Relaxed crystal structures

La6Sn3N2 (I4/mmm), relaxed in HSE06:
{"group": "I4/mmm", "cell": {"a": 4.989, "c": 26.374}, "sites": [["La", "4e", 0, 0, 0.3059], ["La", "8g", 0, 0.5, 0.0851], ["Sn", "2a", 0, 0, 0], ["Sn", "4e", 0, 0, 0.1749], ["N", "4e", 0, 0, 0.3942]]}

Sc3AsTe3 (P21/m), relaxed in HSE06:
{"group": "P2_1/m", "cell": {"a": 9.977, "b": 4.039, "c": 10.133, "beta": 110.73}, "sites": [["Sc", "2e", 0.058, 0.25, 0.6755], ["Sc", "2e", 0.2937, 0.25, 0.446], ["Sc", "2e", 0.5709, 0.25, 0.1932], ["As", "2e", 0.1887, 0.75, 0.5655], ["Te", "2e", 0.9441, 0.75, 0.8038], ["Te", "2e", 0.4315, 0.75, 0.3134], ["Te", "2e", 0.6872, 0.75, 0.0651]]}

Ag3SnTe3 (R-3), relaxed in HSE06:
{"group": "R-3", "cell": {"a": 7.702, "c": 22.701}, "sites": [["Ag", "18f", 0.0054, 0.3554, 0.3667], ["Sn", "6c", 0, 0, 0.1676], ["Te", "18f", 0.0014, 0.6736, 0.4258]]}

Ag3SnTe3 (R-3), relaxed in HSE06:
{"group": "R-3", "cell": {"a": 7.938, "c": 26.611}, "sites": [["Ag", "18f", -0.0002, 0.3041, 0.3596], ["Sn", "6c", 0, 0, 0.4456], ["Te", "18f", -0.0187, 0.6568, 0.4123]]}

K2ThTe3 (C2/m), relaxed in HSE06:
{"group": "C2/m", "cell": {"a": 8.185, "b": 14.174, "c": 8.635, "beta": 108.7}, "sites": [["K", "2a", 0, 0, 0], ["K", "2d", 0, 0.5, 0.5], ["K", "4g", 0, 0.3439, 0], ["Th", "4h", 0, 0.168, 0.5], ["Te", "4i", 0.207, 0, 0.7149], ["Te", "8j", 0.2428, 0.1833, 0.2824]]}

Sc3InN2 (P63/mmc), relaxed in HSE06:
{"group": "P6_3/mmc", "cell": {"a": 3.233, "c": 19.968}, "sites": [["Sc", "2a", 0, 0, 0], ["Sc", "4f", "1/3", "2/3", 0.1239], ["In", "2b", 0, 0, 0.25], ["N", "4f", "1/3", "2/3", 0.5667]]}
